Relaxed structures: I4/mcm Zr2Si(101) on C2/c SrAl4O7(110)

3 cells of Zr2Si(101) on 2 of SrAl4O7(110), with [10-1] along [1-12]; the film is strained by +3.5% and −2.0% in the plane and −0.2% along its normal. The learned potential PET-MAD placed the film on the substrate, for up to three pairs of terminations. DFT then relaxed up to 6 Å on each side of the interface, with the rest of the substrate held and the rest of the film rigid, and the same atoms of each slab alone.

The interface (48 Al, 84 O, 18 Si, 12 Sr and 36 Zr atoms), relaxed in r2SCAN+rVV10:
198
Lattice="3.7329 7.7044 0 -7.3353 7.7044 0 0 0 48" pbc="T T F"
O -2.519 6.036 7.302
O -4.32 13.74 7.302
Al -1.077 5.313 7.752
O -4.925 9.679 7.819
O 0.609 9.679 7.819
Al -2.879 13.017 7.752
O -5.344 6.394 7.953
O 0.19 6.394 7.953
Sr -6.881 8.518 8.068
Sr -1.347 8.518 8.068
O -1.03 3.835 8.627
Al -3.736 6.119 8.566
Al 1.798 6.119 8.566
O -2.831 11.539 8.627
Al -2.672 3.027 9.05
Al -4.473 10.732 9.05
O -3.801 4.457 9.313
O 1.733 4.457 9.313
O -3.11 7.379 9.581
O 2.425 7.379 9.581
Al 0.189 3.785 9.98
Al -1.612 11.49 9.98
O 0.525 2.111 10.249
O -1.277 9.815 10.249
O -2.227 2.392 10.633
O -4.028 10.097 10.633
Al -3.666 8.4 10.857
Al 1.868 8.4 10.857
O -0.354 4.804 11.246
O -2.155 12.509 11.246
O -5.25 7.725 11.408
O 0.284 7.725 11.408
Al -6.433 9.019 11.75
Al -0.899 9.019 11.75
Al -5.342 6.133 12.209
Al 0.192 6.133 12.209
O -2.488 8.301 12.217
O 3.046 8.301 12.217
Sr -2.219 3.866 12.686
Sr -4.02 11.571 12.686
O -3.771 5.87 12.923
O 1.763 5.87 12.923
O -5.887 9.938 13.097
O -0.353 9.938 13.097
O -1.004 6.279 13.491
Al -2.578 7.034 13.481
Al 2.956 7.034 13.481
O -2.805 13.984 13.491
Al 0.907 2.703 14.671
O -0.667 3.458 14.662
Al -0.894 10.408 14.671
O -2.468 11.162 14.662
O -3.119 7.504 15.055
O 2.415 7.504 15.055
O -3.434 3.868 15.23
O -5.235 11.572 15.23
Sr -4.986 5.871 15.467
Sr 0.548 5.871 15.467
Al -1.86 3.62 15.943
O -6.521 9.138 15.932
O -0.987 9.138 15.932
Al -3.661 11.325 15.943
Al -2.576 8.423 16.406
Al 2.958 8.423 16.406
O -3.754 9.727 16.749
O 1.78 9.727 16.749
O -1.319 4.965 16.886
O -3.12 12.669 16.886
Al -5.343 9.051 17.278
Al 0.191 9.051 17.278
O -4.986 7.37 17.546
O 0.548 7.37 17.546
O -2.219 7.637 17.917
O 3.315 7.637 17.917
Al -1.861 5.956 18.184
Al -3.662 13.66 18.184
O -5.886 10.043 18.577
O -0.352 10.043 18.577
O -3.451 5.28 18.713
O 2.083 5.28 18.713
Al -4.628 6.585 19.057
Al 0.906 6.585 19.057
O -0.684 5.869 19.531
Al -5.345 11.387 19.52
Al 0.189 11.387 19.52
O -2.485 13.574 19.531
Sr -0.418 1.432 19.996
Sr -2.219 9.136 19.996
O -1.97 3.435 20.233
O -3.771 11.14 20.233
O -4.086 7.504 20.407
O 1.448 7.504 20.407
O 0.797 3.845 20.801
Al -0.776 4.6 20.791
O -1.004 11.549 20.801
Al -2.578 12.304 20.791
Al -4.627 7.973 21.981
Al 0.907 7.973 21.981
O -6.201 8.728 21.971
O -0.667 8.728 21.971
O -1.318 5.069 22.365
O -3.119 12.774 22.365
O -3.434 9.138 22.54
O 2.1 9.138 22.54
Sr -3.185 3.437 22.776
Sr -4.986 11.141 22.776
Al -0.06 1.182 23.246
O 0.818 6.708 23.239
O -4.717 6.702 23.253
Al -1.86 8.899 23.252
Al -0.79 6.01 23.702
Al -2.566 13.669 23.727
O -1.961 7.315 24.089
O -3.735 14.994 24.067
O 0.43 2.563 24.161
O -1.295 10.244 24.168
Al -3.557 6.629 24.62
Al 1.998 6.631 24.581
O -3.142 4.971 24.896
O 2.357 4.961 24.898
O -0.362 5.262 25.212
O -2.254 12.838 25.226
Al -0.067 3.572 25.46
Al -1.871 11.152 25.509
O -4.192 7.541 25.941
O 1.497 7.693 25.854
O -3.491 10.425 25.949
O -1.64 2.978 26.093
Al -4.596 11.766 26.336
Al -2.861 4.272 26.477
O 1.141 3.346 26.751
Al 1.947 9.068 26.792
O -0.676 11.141 26.831
Al -3.575 8.865 26.875
Sr -0.443 6.817 27.138
Sr -6.119 6.608 27.314
O -1.906 8.711 27.308
O -0.298 1.057 27.695
O -2.339 5.333 27.774
O -3.931 12.428 27.793
Al 1.002 2.207 28.106
O 0.805 9.213 28.122
O -4.809 8.982 28.181
Al -0.931 9.905 28.17
Zr -2.521 5.899 29.75
Zr -3.668 11.722 29.701
Zr 2.322 8.828 29.8
Si 0.706 3.139 30.285
Si -5.243 5.677 30.256
Si -0.568 8.005 30.318
Zr -5.117 8.442 30.475
Zr 0.956 5.826 30.729
Zr -0.273 10.916 30.745
Zr -2.556 9.106 31.833
Zr -3.708 14.248 31.795
Zr -1.358 3.918 31.895
Si 0.098 1.562 32.197
Si -1.165 6.689 32.268
Si -2.333 11.886 32.257
Zr -3.937 6.106 32.642
Zr 1 8.599 32.568
Zr -5.093 11.207 32.566
Zr -5.172 8.395 33.931
Zr -0.257 10.949 33.938
Zr 0.952 5.808 33.951
Si -1.859 5.171 34.341
Si 3.09 7.745 34.288
Si -3.051 10.329 34.306
Zr -0.45 2.804 34.691
Zr -1.671 7.949 34.708
Zr -2.861 13.088 34.71
Zr -3.965 6.052 35.969
Zr 0.969 8.621 35.969
Zr -5.165 11.189 35.969
Si -2.572 3.68 36.366
Si 2.362 6.248 36.366
Si -3.773 8.816 36.366
Zr -0.438 5.61 36.729
Zr -6.573 8.178 36.729
Zr -1.639 10.746 36.729
Zr -0.5 2.786 38.073
Zr -1.701 7.923 38.073
Zr -2.902 13.059 38.073
Si 1.633 4.731 38.423
Si -4.501 7.299 38.423
Si 0.432 9.867 38.423
Zr -3.082 4.935 38.845
Zr 1.852 7.503 38.845
Zr -4.283 10.072 38.845
Zr -0.396 5.663 40.024
Zr -6.531 8.231 40.024
Zr -1.597 10.799 40.024
Si 0.904 3.28 40.523
Si -5.23 5.848 40.523
Si -0.296 8.416 40.523
Zr -1.869 2.572 40.718
Zr -3.069 7.708 40.718
Zr -4.27 12.845 40.718

The strained slab of I4/mcm Zr2Si(101) alone (18 Si and 36 Zr atoms), relaxed in r2SCAN+rVV10:
54
Lattice="3.7329 7.7044 0 -7.3353 7.7044 0 0 0 24" pbc="T T F"
Zr -2.565 6.298 6.62
Zr 2.369 8.865 6.62
Zr -3.766 11.433 6.62
Si 0.755 3.054 6.83
Si -0.446 8.191 6.83
Si -1.647 13.327 6.83
Zr 0.887 5.803 7.31
Zr -5.248 8.371 7.31
Zr -0.314 10.939 7.31
Zr -1.375 3.972 8.468
Zr -2.576 9.108 8.468
Zr -3.777 14.244 8.468
Si 0.052 1.606 8.915
Si -1.149 6.743 8.915
Si -2.35 11.879 8.915
Zr -3.952 6.11 9.263
Zr 0.982 8.678 9.263
Zr -5.153 11.247 9.263
Zr 0.918 5.841 10.607
Zr -5.216 8.409 10.607
Zr -0.282 10.977 10.607
Si -1.876 5.21 10.964
Si 3.058 7.778 10.964
Si -3.077 10.347 10.964
Zr -0.497 2.835 11.37
Zr -1.698 7.972 11.371
Zr -2.898 13.108 11.371
Zr -3.995 6.078 12.633
Zr 0.938 8.647 12.633
Zr -5.196 11.215 12.633
Si -2.602 3.706 13.03
Si 2.331 6.274 13.03
Si -3.803 8.842 13.03
Zr -0.469 5.636 13.393
Zr -6.604 8.204 13.393
Zr -1.67 10.772 13.393
Zr -0.531 2.812 14.736
Zr -1.732 7.948 14.736
Zr -2.933 13.085 14.736
Si 1.603 4.757 15.087
Si -4.532 7.325 15.087
Si 0.402 9.893 15.087
Zr -3.113 4.961 15.509
Zr 1.821 7.529 15.509
Zr -4.314 10.098 15.509
Zr -0.427 5.689 16.687
Zr -6.561 8.257 16.687
Zr -1.628 10.825 16.687
Si 0.874 3.306 17.187
Si -5.261 5.874 17.187
Si -0.327 8.442 17.187
Zr -1.899 2.598 17.382
Zr -3.1 7.734 17.382
Zr -4.301 12.871 17.382
